Relaxed structures: Pbam Bi2Al4O9(001) on Fm-3m SrO(100)

2 cells of Bi2Al4O9(001) on 9 of SrO(100), with [1-10] along [011]; the film is strained by +0.4% and −4.7% in the plane and +1.6% along its normal. The learned potential PET-MAD placed the film on the substrate, for up to three pairs of terminations. DFT then relaxed up to 6 Å on each side of the interface, with the rest of the substrate held and the rest of the film rigid, and the same atoms of each slab alone.

The interface (64 Al, 32 Bi, 207 O and 63 Sr atoms), relaxed in r2SCAN+rVV10:
366
Lattice="10.9224 0 0 0 10.9224 0 0 0 56" pbc="T T F"
Sr 0 0 7.605
Sr 3.64 0 7.605
Sr 7.281 0 7.605
Sr 0 3.641 7.605
Sr 3.64 3.641 7.605
Sr 7.281 3.641 7.605
Sr 0 7.282 7.605
Sr 3.64 7.282 7.605
Sr 7.281 7.282 7.605
O 1.819 1.816 7.676
O 5.46 1.816 7.676
O 9.101 1.816 7.676
O 1.819 5.457 7.676
O 5.46 5.457 7.676
O 9.101 5.457 7.676
O 1.819 9.098 7.676
O 5.46 9.098 7.676
O 9.101 9.098 7.676
O 3.639 0.001 10.156
O 7.28 0.001 10.156
O 10.921 0.001 10.156
Sr 1.821 1.822 10.155
Sr 5.462 1.822 10.155
Sr 9.102 1.822 10.155
O 3.639 3.642 10.156
O 7.28 3.642 10.156
O 10.921 3.642 10.156
Sr 1.821 5.463 10.155
Sr 5.462 5.463 10.155
Sr 9.102 5.463 10.155
O 3.639 7.283 10.156
O 7.28 7.283 10.156
O 10.921 7.283 10.156
Sr 1.821 9.104 10.155
Sr 5.462 9.104 10.155
Sr 9.102 9.104 10.155
Sr 0 0 12.737
Sr 3.641 0 12.737
Sr 7.282 0 12.737
O 1.82 1.82 12.737
O 5.461 1.82 12.737
O 9.102 1.82 12.737
Sr 0 3.641 12.737
Sr 3.641 3.641 12.737
Sr 7.282 3.641 12.737
O 1.82 5.461 12.737
O 5.461 5.461 12.737
O 9.102 5.461 12.737
Sr 0 7.282 12.737
Sr 3.641 7.282 12.737
Sr 7.282 7.282 12.737
O 1.82 9.102 12.737
O 5.461 9.102 12.737
O 9.102 9.102 12.737
O 0 0 15.311
O 3.641 0 15.311
O 7.282 0 15.311
Sr 1.82 1.82 15.311
Sr 5.461 1.82 15.311
Sr 9.102 1.82 15.311
O 0 3.641 15.311
O 3.641 3.641 15.311
O 7.282 3.641 15.311
Sr 1.82 5.461 15.311
Sr 5.461 5.461 15.311
Sr 9.102 5.461 15.311
O 0 7.282 15.311
O 3.641 7.282 15.311
O 7.282 7.282 15.311
Sr 1.82 9.102 15.311
Sr 5.461 9.102 15.311
Sr 9.102 9.102 15.311
Sr 0 0 17.886
Sr 3.641 0 17.886
Sr 7.282 0 17.886
O 1.82 1.82 17.886
O 5.461 1.82 17.886
O 9.102 1.82 17.886
Sr 0 3.641 17.886
Sr 3.641 3.641 17.886
Sr 7.282 3.641 17.886
O 1.82 5.461 17.886
O 5.461 5.461 17.886
O 9.102 5.461 17.886
Sr 0 7.282 17.886
Sr 3.641 7.282 17.886
Sr 7.282 7.282 17.886
O 1.82 9.102 17.886
O 5.461 9.102 17.886
O 9.102 9.102 17.886
O 3.646 0.012 20.423
Sr 5.479 5.439 20.437
Sr 1.817 5.46 20.419
O 0.036 7.258 20.423
O 3.629 7.265 20.424
Sr 1.816 9.145 20.382
Sr 5.486 9.119 20.384
O 10.868 0.018 20.52
Sr 1.79 1.832 20.476
Sr 5.455 1.825 20.462
Sr 9.087 1.814 20.53
O 7.295 3.599 20.486
O 3.595 3.683 20.454
Sr 9.095 5.431 20.517
O 7.289 7.284 20.497
Sr 9.119 9.082 20.497
O 7.324 10.911 20.523
O 10.921 3.649 20.601
O 5.454 9.094 22.795
O 1.885 9.169 22.756
O 1.767 1.808 22.9
O 5.325 1.804 22.883
O 5.423 5.493 22.878
Sr 0.139 7.297 22.931
Sr 3.74 7.448 22.858
Sr 3.608 0.011 22.964
Sr 3.6 3.679 22.997
O 9.108 5.436 22.966
Sr 7.207 7.207 23.049
O 9.282 8.974 23.057
Sr 7.136 10.759 23.093
Sr 0.11 10.867 23.128
Sr 7.164 3.642 23.175
Sr 10.915 3.646 23.267
O 1.881 5.605 23.297
O 9.038 1.745 23.472
O 7.74 9.496 25.265
O 6.757 2.642 25.402
O 2.64 3.782 25.437
O 0.939 7.76 25.368
Bi 9.3 8.11 25.45
Bi 2.422 6.211 25.47
Bi 8.365 1.285 25.718
Bi 4.069 2.187 25.958
O 3.136 8.444 26.628
O 6.505 0.13 26.731
O 1.987 1.758 26.739
O 0.966 5.28 26.718
O 7.511 7.404 26.693
O 10.476 9.5 26.658
O 8.774 3.143 26.796
O 5.06 3.875 26.839
Al 1.363 8.794 26.849
Al 6.959 9.255 26.89
Al 6.894 3.506 26.984
Al 1.619 3.552 26.968
O 4.151 1.007 28.084
Al 7.877 6.43 28.134
Al 4.08 8.083 28.071
O 5.655 8.899 28.118
O 1.623 10.185 28.122
Al 2.368 0.836 28.185
Al 5.897 0.772 28.232
O 0.31 3.321 28.223
O 7.098 4.848 28.168
Al 0.361 6.118 28.213
Al 9.771 10.117 28.201
O 9.66 0.918 28.294
Al 9.636 2.653 28.26
O 2.769 3.843 28.33
Al 4.329 4.652 28.27
O 4.198 6.36 28.335
O 1.107 7.707 28.274
O 8.152 9.434 28.273
O 6.696 2.332 28.354
O 9.584 6.264 28.389
O 7.245 7.227 29.605
O 3.295 8.69 29.59
Al 1.441 9.006 29.583
Al 6.875 9.054 29.588
O 1.855 1.667 29.668
O 8.795 3.273 29.678
Al 1.484 3.542 29.653
Al 6.952 3.628 29.654
O 5.116 4.039 29.732
O 1.025 5.37 29.686
O 10.539 9.475 29.665
O 6.391 10.884 29.719
Bi 7.887 0.765 31.079
Bi 0.447 0.902 31.131
O 6.582 2.441 31.123
Bi 4.289 2.6 31.106
O 0.298 3.206 31.107
O 2.625 3.916 31.124
O 7.297 4.777 31.115
Bi 2.436 6.226 31.063
Bi 5.908 6.4 31.085
O 1.096 7.871 31.096
Bi 9.712 8.066 31.067
O 5.737 8.683 31.098
O 8.054 9.398 31.087
Bi 4.09 10.021 31.096
O 1.799 10.184 31.089
Bi 9.602 4.61 31.151
O 1.855 1.731 32.531
O 8.764 3.162 32.523
O 5.075 3.991 32.525
O 1.065 5.42 32.533
O 7.316 7.192 32.531
O 3.303 8.623 32.523
O 10.536 9.452 32.525
O 6.526 10.881 32.533
Al 1.46 3.575 32.605
Al 6.92 3.575 32.601
Al 1.458 9.036 32.601
Al 6.921 9.036 32.605
O 4.189 0.845 33.977
Al 5.916 0.779 33.979
O 9.648 0.848 33.979
Al 2.462 0.913 33.98
O 6.692 2.342 33.98
Al 9.584 2.571 33.979
O 0.215 3.366 33.981
O 2.703 3.792 33.981
Al 4.257 4.586 33.98
O 7.147 4.81 33.979
Al 0.455 6.24 33.979
O 4.187 6.309 33.979
O 9.65 6.306 33.977
Al 7.924 6.374 33.98
O 1.231 7.803 33.98
Al 4.123 8.032 33.979
O 5.676 8.827 33.981
O 8.164 9.254 33.981
Al 9.718 10.047 33.98
O 1.686 10.271 33.979
O 1.857 1.731 35.431
O 8.765 3.161 35.436
Al 1.46 3.575 35.357
Al 6.921 3.575 35.357
O 5.077 3.992 35.435
O 1.06 5.421 35.427
O 7.318 7.192 35.431
O 3.304 8.622 35.436
Al 1.459 9.037 35.357
Al 6.921 9.037 35.357
O 10.538 9.453 35.435
O 6.521 10.882 35.427
Bi 7.901 0.772 36.861
Bi 0.48 0.912 36.864
O 6.566 2.415 36.861
Bi 4.267 2.599 36.862
O 0.309 3.221 36.864
O 2.611 3.923 36.863
Bi 9.578 4.551 36.863
O 7.283 4.733 36.862
Bi 2.44 6.234 36.861
Bi 5.942 6.373 36.864
O 1.104 7.876 36.861
Bi 9.728 8.06 36.862
O 5.77 8.682 36.864
O 8.072 9.384 36.863
Bi 4.116 10.012 36.863
O 1.822 10.194 36.862
O 1.855 1.731 38.297
O 8.764 3.162 38.289
O 5.075 3.991 38.291
O 1.065 5.42 38.299
O 7.316 7.192 38.297
O 3.303 8.623 38.289
O 10.536 9.452 38.291
O 6.526 10.881 38.299
Al 1.46 3.575 38.371
Al 6.92 3.575 38.367
Al 1.458 9.036 38.367
Al 6.921 9.036 38.371
O 4.189 0.845 39.743
Al 5.916 0.779 39.745
O 9.648 0.848 39.745
Al 2.462 0.913 39.746
O 6.692 2.342 39.745
Al 9.584 2.571 39.745
O 0.215 3.366 39.747
O 2.703 3.792 39.747
Al 4.257 4.586 39.746
O 7.147 4.81 39.745
Al 0.455 6.24 39.745
O 4.187 6.309 39.745
O 9.65 6.306 39.743
Al 7.924 6.374 39.746
O 1.231 7.803 39.745
Al 4.123 8.032 39.745
O 5.676 8.827 39.747
O 8.164 9.254 39.747
Al 9.718 10.047 39.746
O 1.686 10.271 39.745
Al 1.46 3.575 41.123
Al 6.921 3.575 41.123
Al 1.459 9.037 41.123
Al 6.921 9.037 41.123
O 1.857 1.731 41.197
O 8.765 3.161 41.203
O 5.077 3.992 41.201
O 1.06 5.421 41.194
O 7.318 7.192 41.197
O 3.304 8.622 41.203
O 10.538 9.453 41.201
O 6.521 10.882 41.194
Bi 7.901 0.772 42.627
Bi 0.48 0.912 42.629
O 6.566 2.415 42.627
Bi 4.267 2.599 42.628
O 0.309 3.221 42.63
O 2.611 3.923 42.629
Bi 9.578 4.551 42.629
O 7.283 4.733 42.628
Bi 2.44 6.234 42.627
Bi 5.942 6.373 42.629
O 1.104 7.876 42.627
Bi 9.728 8.06 42.628
O 5.77 8.682 42.63
O 8.072 9.384 42.629
Bi 4.116 10.012 42.629
O 1.822 10.194 42.628
O 1.921 1.751 44.002
O 8.743 3.11 44.001
O 7.383 7.212 44.002
O 3.282 8.571 44.001
Al 1.467 3.571 44.109
Al 6.926 3.566 44.112
O 5.071 3.921 44.121
O 1.117 5.428 44.119
Al 1.465 9.027 44.112
Al 6.928 9.032 44.109
O 10.532 9.382 44.121
O 6.578 10.889 44.119
O 9.567 0.8 45.394
O 4.236 0.937 45.378
O 0.198 3.22 45.387
O 7.282 4.832 45.39
O 4.106 6.261 45.394
O 9.697 6.398 45.378
O 5.659 8.681 45.387
O 1.821 10.293 45.39
Al 2.524 0.964 45.46
Al 9.531 2.512 45.464
Al 7.985 6.425 45.46
Al 4.07 7.973 45.464
Al 5.948 0.802 45.57
O 6.757 2.367 45.635
O 2.669 3.742 45.633
Al 4.235 4.548 45.574
Al 0.487 6.263 45.57
O 1.296 7.828 45.635
O 8.13 9.203 45.633
Al 9.696 10.009 45.574
Al 1.304 3.421 46.806
Al 7.077 3.729 46.812
Al 6.765 8.882 46.806
Al 1.615 9.19 46.812
O 1.778 1.607 46.951
O 8.892 3.259 46.957
O 5.255 4.284 47.001
O 0.745 5.245 47
O 7.239 7.068 46.951
O 3.431 8.72 46.957
O 10.716 9.745 47.001
O 6.206 10.706 47
Bi 0.388 0.554 48.202
Bi 9.947 4.643 48.213
Bi 5.849 6.015 48.202
Bi 4.486 10.104 48.213
O 0.442 3.149 48.398
O 7.347 4.602 48.398
O 5.903 8.61 48.398
O 1.886 10.063 48.398

The strained slab of Pbam Bi2Al4O9(001) alone (64 Al, 32 Bi and 144 O atoms), relaxed in r2SCAN+rVV10:
240
Lattice="10.9224 0 0 0 10.9224 0 0 0 38.4" pbc="T T F"
O 6.476 2.537 7.671
O 2.487 4.014 7.671
O 1.014 7.999 7.671
O 7.948 9.474 7.67
Bi 7.984 1.129 7.873
Bi 3.897 2.506 7.869
Bi 2.522 6.591 7.873
Bi 9.358 7.967 7.868
O 6.591 0.079 9.122
O 2.162 1.905 9.058
O 8.582 2.87 9.056
O 4.948 3.895 9.121
O 1.13 5.54 9.122
O 7.623 7.366 9.057
O 3.122 8.332 9.056
O 10.409 9.355 9.12
Al 6.762 3.418 9.257
Al 1.609 3.726 9.258
Al 1.301 8.879 9.257
Al 7.07 9.187 9.257
O 0.242 3.404 10.422
O 7.082 4.786 10.421
O 5.703 8.866 10.421
O 1.621 10.247 10.422
Al 2.421 0.893 10.497
Al 9.595 2.607 10.495
Al 7.882 6.354 10.497
Al 4.134 8.069 10.495
Al 5.845 0.727 10.607
Al 4.299 4.643 10.606
Al 0.384 6.189 10.607
Al 9.761 10.103 10.605
O 4.135 0.783 10.697
O 9.702 0.892 10.688
O 6.566 2.314 10.678
O 2.713 3.923 10.679
O 9.596 6.245 10.697
O 4.241 6.354 10.688
O 1.105 7.776 10.678
O 8.174 9.383 10.678
O 1.768 1.714 11.94
O 8.775 3.259 11.939
O 7.23 7.175 11.94
O 3.313 8.721 11.939
Al 1.434 3.563 11.954
Al 6.925 3.594 11.952
Al 6.895 9.024 11.953
Al 1.464 9.055 11.952
O 5.099 4.046 12.062
O 0.98 5.389 12.064
O 10.56 9.507 12.061
O 6.441 10.85 12.064
Bi 7.895 0.759 13.419
Bi 0.434 0.913 13.443
O 6.574 2.425 13.446
Bi 4.269 2.597 13.423
O 0.277 3.207 13.424
O 2.602 3.913 13.446
Bi 9.575 4.59 13.445
O 7.282 4.751 13.422
Bi 2.433 6.22 13.42
Bi 5.895 6.375 13.443
O 1.113 7.886 13.446
Bi 9.73 8.059 13.423
O 5.739 8.668 13.423
O 8.063 9.374 13.446
Bi 4.114 10.051 13.445
O 1.821 10.212 13.422
O 1.853 1.725 14.863
O 8.762 3.157 14.855
Al 1.458 3.57 14.937
Al 6.918 3.57 14.933
O 5.073 3.986 14.857
O 1.063 5.414 14.865
O 7.314 7.187 14.863
O 3.301 8.618 14.855
Al 1.457 9.031 14.933
Al 6.919 9.031 14.937
O 10.535 9.447 14.857
O 6.524 10.876 14.865
O 4.187 0.84 16.309
Al 5.914 0.774 16.311
O 9.646 0.842 16.311
Al 2.461 0.907 16.312
O 6.691 2.337 16.311
Al 9.582 2.566 16.311
O 0.214 3.361 16.313
O 2.701 3.787 16.313
Al 4.255 4.581 16.312
O 7.145 4.805 16.311
Al 0.453 6.235 16.311
O 4.185 6.303 16.311
O 9.649 6.301 16.309
Al 7.922 6.369 16.312
O 1.23 7.798 16.311
Al 4.121 8.027 16.311
O 5.675 8.822 16.313
O 8.162 9.248 16.313
Al 9.717 10.042 16.312
O 1.684 10.266 16.311
Al 1.458 3.57 17.689
Al 6.919 3.57 17.689
Al 1.458 9.031 17.689
Al 6.919 9.031 17.689
O 1.855 1.725 17.763
O 8.763 3.155 17.768
O 5.075 3.987 17.767
O 1.058 5.415 17.759
O 7.317 7.187 17.763
O 3.302 8.617 17.768
O 10.536 9.448 17.767
O 6.519 10.877 17.759
Bi 7.899 0.767 19.193
Bi 0.479 0.907 19.195
O 6.564 2.41 19.193
Bi 4.265 2.594 19.194
O 0.308 3.216 19.196
O 2.609 3.918 19.195
Bi 9.576 4.546 19.195
O 7.281 4.728 19.194
Bi 2.438 6.228 19.193
Bi 5.94 6.368 19.195
O 1.103 7.871 19.193
Bi 9.727 8.055 19.194
O 5.769 8.677 19.196
O 8.07 9.379 19.195
Bi 4.115 10.007 19.195
O 1.82 10.189 19.194
O 1.853 1.725 20.629
O 8.762 3.157 20.621
O 5.073 3.986 20.623
O 1.063 5.414 20.631
O 7.314 7.187 20.629
O 3.301 8.618 20.621
O 10.535 9.447 20.623
O 6.524 10.876 20.631
Al 1.458 3.57 20.703
Al 6.918 3.57 20.699
Al 1.457 9.031 20.699
Al 6.919 9.031 20.703
O 4.187 0.84 22.075
Al 5.914 0.774 22.077
O 9.646 0.842 22.077
Al 2.461 0.907 22.078
O 6.691 2.337 22.077
Al 9.582 2.566 22.077
O 0.214 3.361 22.079
O 2.701 3.787 22.079
Al 4.255 4.581 22.078
O 7.145 4.805 22.077
Al 0.453 6.235 22.077
O 4.185 6.303 22.077
O 9.649 6.301 22.075
Al 7.922 6.369 22.078
O 1.23 7.798 22.077
Al 4.121 8.027 22.077
O 5.675 8.822 22.079
O 8.162 9.248 22.079
Al 9.717 10.042 22.078
O 1.684 10.266 22.077
O 1.855 1.725 23.529
O 8.763 3.155 23.534
Al 1.458 3.57 23.454
Al 6.919 3.57 23.455
O 5.075 3.987 23.532
O 1.058 5.415 23.525
O 7.317 7.187 23.529
O 3.302 8.617 23.534
Al 1.458 9.031 23.455
Al 6.919 9.031 23.454
O 10.536 9.448 23.532
O 6.519 10.877 23.525
Bi 7.899 0.767 24.959
Bi 0.479 0.907 24.961
O 6.564 2.41 24.959
Bi 4.265 2.594 24.96
O 0.308 3.216 24.962
O 2.609 3.918 24.961
Bi 9.576 4.546 24.96
O 7.281 4.728 24.96
Bi 2.438 6.228 24.959
Bi 5.94 6.368 24.961
O 1.103 7.871 24.959
Bi 9.727 8.055 24.96
O 5.769 8.677 24.962
O 8.07 9.379 24.961
Bi 4.115 10.007 24.96
O 1.82 10.189 24.96
O 1.92 1.746 26.334
O 8.742 3.105 26.333
O 7.381 7.207 26.334
O 3.28 8.566 26.333
Al 1.466 3.565 26.441
Al 6.925 3.561 26.444
Al 1.463 9.022 26.444
Al 6.927 9.027 26.441
O 5.069 3.916 26.453
O 1.115 5.423 26.451
O 10.531 9.377 26.453
O 6.577 10.884 26.451
O 9.565 0.794 27.725
O 4.234 0.932 27.71
O 0.196 3.215 27.719
O 7.28 4.827 27.722
O 4.104 6.256 27.725
O 9.695 6.393 27.71
O 5.657 8.676 27.719
O 1.819 10.288 27.722
Al 2.522 0.959 27.792
Al 9.529 2.507 27.796
Al 7.983 6.42 27.792
Al 4.068 7.968 27.796
Al 5.946 0.797 27.902
Al 4.233 4.542 27.906
Al 0.485 6.258 27.902
Al 9.694 10.004 27.906
O 6.755 2.362 27.967
O 2.667 3.736 27.965
O 1.294 7.823 27.967
O 8.128 9.198 27.965
Al 1.302 3.416 29.138
Al 7.075 3.724 29.144
Al 6.763 8.877 29.138
Al 1.614 9.185 29.144
O 1.776 1.601 29.283
O 8.89 3.254 29.289
O 5.253 4.278 29.333
O 0.743 5.239 29.332
O 7.238 7.063 29.283
O 3.429 8.715 29.289
O 10.714 9.739 29.333
O 6.205 10.7 29.332
Bi 0.387 0.549 30.534
Bi 9.946 4.638 30.545
Bi 5.848 6.01 30.534
Bi 4.484 10.099 30.545
O 0.441 3.144 30.73
O 7.345 4.597 30.73
O 5.902 8.605 30.73
O 1.884 10.058 30.73
